Relaxed structures: Pnma PtSi(101) on Pm-3m LaAlO3(110)

2 cells of PtSi(101) on 3 of LaAlO3(110), with [010] along [001]; the film is strained by +4.7% and −1.9% in the plane and −1.6% along its normal. The learned potential PET-MAD placed the film on the substrate, for up to three pairs of terminations. DFT then relaxed up to 6 Å on each side of the interface, with the rest of the substrate held and the rest of the film rigid, and the same atoms of each slab alone.

The strained slab of Pnma PtSi(101) alone (24 Pt and 24 Si atoms), relaxed in r2SCAN+rVV10:
48
Lattice="3.7748 0 0 0 16.0153 0 0 0 24" pbc="T T F"
Si 2.263 6.446 6.742
Si 2.286 14.447 6.733
Pt 0.439 7.87 6.867
Pt 0.464 15.871 6.862
Pt 2.016 4.058 6.978
Pt 2.028 12.065 6.979
Si 1.871 1.714 7.566
Si 1.87 9.722 7.565
Si 0.119 3.77 8.277
Si 0.13 11.78 8.28
Si 3.771 7.101 9.026
Si 3.765 15.11 9.021
Pt 3.666 1.476 9.236
Pt 3.669 9.484 9.237
Pt 1.877 5.619 9.294
Pt 1.87 13.63 9.293
Pt 0.059 3.868 10.748
Pt 0.058 11.876 10.749
Pt 1.839 7.91 10.845
Pt 1.84 15.918 10.847
Si 1.926 2.307 10.903
Si 1.925 10.315 10.903
Si 1.865 5.54 11.653
Si 1.865 13.547 11.653
Si 3.755 7.606 12.344
Si 3.755 15.614 12.344
Si 3.749 2.868 13.101
Si 3.749 10.875 13.101
Pt 1.858 1.297 13.237
Pt 3.75 5.272 13.183
Pt 1.858 9.304 13.237
Pt 3.75 13.28 13.183
Pt 1.865 3.671 14.729
Pt 3.752 7.611 14.714
Pt 1.865 11.678 14.729
Pt 3.752 15.618 14.714
Si 1.866 6.113 14.946
Si 1.866 14.121 14.946
Si 1.857 1.396 15.699
Si 1.857 9.404 15.699
Si 3.75 3.533 16.505
Si 3.75 11.541 16.505
Pt 3.744 1.171 17.059
Pt 1.842 5.234 17.091
Pt 3.744 9.179 17.059
Pt 1.842 13.242 17.091
Si 3.733 6.735 17.21
Si 3.733 14.743 17.21
